Relaxed surfaces of CoNi3P8 (R-3)

Miller indices refer to the conventional cell with roughly a = 7.7 Å, c = 9.4 Å. A slab's termination, or an adsorbate's site, needn't be the most stable one. Unless it was free, the lattice is the bulk crystal's, which may come from another functional.

A (10-11) slab (2 Co, 6 Ni and 16 P atoms), relaxed in r2SCAN with the first 12 atoms held:
24
Lattice="5.4316 0 0 -0.0168 5.4315 0 0 0 23.4439" pbc="T T F"
P 3.393 0.598 9.777
P 4.831 3.357 9.769
Ni 2.724 2.699 10.386
Co 0 5.415 10.386
P 0.617 2.041 11.002
P 2.056 4.8 10.995
P 4.811 4.812 12.441
P 3.347 2.079 12.475
Ni 0 2.707 13.102
Ni 2.707 5.423 13.102
P 2.085 3.336 13.729
P 0.621 0.602 13.762
P 3.459 1.675 7.265
P 4.689 4.394 7.26
Ni 0.002 2.461 7.821
Ni 2.715 5.17 7.818
P 0.638 0.392 8.233
P 2.092 3.106 8.225
P 3.433 0.526 15.303
P 4.829 3.258 15.331
Ni 2.741 2.567 15.703
Co 0.04 5.306 15.709
P 1.987 4.522 16.122
P 0.773 1.793 16.213

A (02-21) slab (4 Co, 12 Ni and 32 P atoms), relaxed in r2SCAN:
48
Lattice="7.6695 0 0 -3.8347 6.6694 0 0 0 25.8987" pbc="T T F"
P 0.061 2.219 7.528
P 3.759 2.25 7.518
P 1.924 5.544 7.495
P -1.984 5.585 7.785
Co 7.658 0.005 8.232
Ni 3.847 0.013 8.253
Ni 5.757 3.29 8.265
Ni 1.9 3.381 8.284
P 5.774 1.084 8.7
P 2.863 1.673 9.511
P -0.014 3.388 9.504
P 2.966 5.032 9.482
P 1.037 0.57 10.087
P -0.045 5.493 10.143
P 4.742 3.932 10.171
P 5.719 1.129 10.913
Ni 0.006 2.209 11.375
Co 3.849 2.247 11.373
Ni -1.921 5.57 11.372
Ni 1.897 5.574 11.375
P 1.949 3.332 11.859
P 2.969 0.553 12.571
P -1.015 3.862 12.626
P 3.831 5.656 12.595
P 0.003 1.041 13.304
P 4.85 2.835 13.272
P 0.866 6.144 13.328
P 1.886 3.365 14.04
Ni 1.938 1.123 14.523
Ni 5.756 1.127 14.526
Co -0.014 4.449 14.526
Ni 3.829 4.488 14.524
P -1.884 5.568 14.986
P -0.907 2.765 15.727
P 3.88 1.203 15.756
P 2.798 6.127 15.812
P 0.869 1.665 16.417
P 3.849 3.309 16.395
P 0.972 5.024 16.388
P -1.939 5.613 17.199
Ni 3.823 0.015 17.645
Ni 1.934 3.316 17.614
Ni -1.922 3.407 17.633
Co 0.011 0.023 17.667
P 5.819 1.112 18.114
P 1.911 1.153 18.404
P 0.076 4.447 18.381
P 3.773 4.478 18.371

A (0001) slab (4 Co, 12 Ni and 32 P atoms), relaxed in r2SCAN:
48
Lattice="7.6695 0 0 -3.8347 6.642 0 0 0 25.8468" pbc="T T F"
P 1.847 1.055 7.461
P 5.833 1.073 7.461
P 3.824 4.515 7.461
P 0 4.428 7.741
Co 0 0 8.214
Ni 3.864 0.028 8.218
Ni 1.927 3.281 8.218
Ni 5.713 3.332 8.218
P 3.835 2.214 8.66
P 0.88 1.639 9.443
P -2.855 5.06 9.443
P 1.975 6.585 9.443
P -0.861 2.806 10.115
P 1.836 4.493 10.115
P -0.974 5.985 10.115
P 3.835 2.214 10.867
Ni 1.93 1.089 11.343
Ni 5.762 1.127 11.343
Co 0 4.428 11.346
Ni 3.813 4.426 11.343
P 0 0 11.834
P 1.015 2.841 12.553
P -1.882 4.343 12.553
P 0.867 6.1 12.553
P 2.968 0.542 13.293
P 5.717 2.299 13.293
P 2.82 3.801 13.293
P 0 0 14.012
Ni 0.022 2.216 14.504
Co 3.835 2.214 14.501
Ni -1.927 5.515 14.504
Ni 1.905 5.553 14.504
P 0 4.428 14.98
P 4.809 0.657 15.732
P 1.999 2.149 15.732
P 4.696 3.836 15.732
P 1.859 0.057 16.404
P 6.69 1.582 16.404
P 2.955 5.003 16.404
P 0 4.428 17.187
Co 0 0 17.633
Ni -1.878 3.31 17.628
Ni 1.907 3.361 17.628
Ni -0.03 6.613 17.628
P 3.835 2.214 18.106
P 0.01 2.127 18.386
P -1.998 5.569 18.386
P 1.987 5.587 18.386

A (01-12) slab (3 Co, 9 Ni and 24 P atoms), relaxed in r2SCAN with the first 14 atoms held:
36
Lattice="5.4316 0 0 0 7.6695 0 0 0 25.4231" pbc="T T F"
P 2.102 0 10.72
P 4.827 1.954 10.857
P 0.617 4.851 11.724
Ni 2.724 1.917 11.755
Ni 2.724 5.752 11.755
P 4.831 6.653 11.786
P 0.621 1.881 12.654
P 3.347 3.835 12.79
Co 0 0 13.678
P 3.376 0.865 13.684
Ni 0 3.835 13.678
P 2.056 6.804 13.673
P 2.085 3.835 14.566
P 4.811 5.788 14.703
P 4.798 4.719 7.56
P 0.773 0.992 7.783
Ni 2.739 1.792 8.087
P 4.761 2.551 8.122
Ni 2.854 5.586 8.16
P 0.78 5.76 8.828
P 3.407 7.567 8.929
P 2.017 2.953 9.771
Co 5.411 3.862 9.801
Ni 0.023 7.66 9.796
P 3.373 4.609 10.01
P 0.639 1.068 15.465
Ni 2.727 1.924 15.549
P 4.802 2.821 15.621
Ni 2.694 5.727 15.65
P 0.6 5.7 16.535
P 3.385 0.023 16.688
Ni 0.115 0.069 17.318
Co 5.411 3.846 17.394
P 1.924 2.892 17.495
P 3.435 4.526 17.464
P 2.039 0.776 18.272
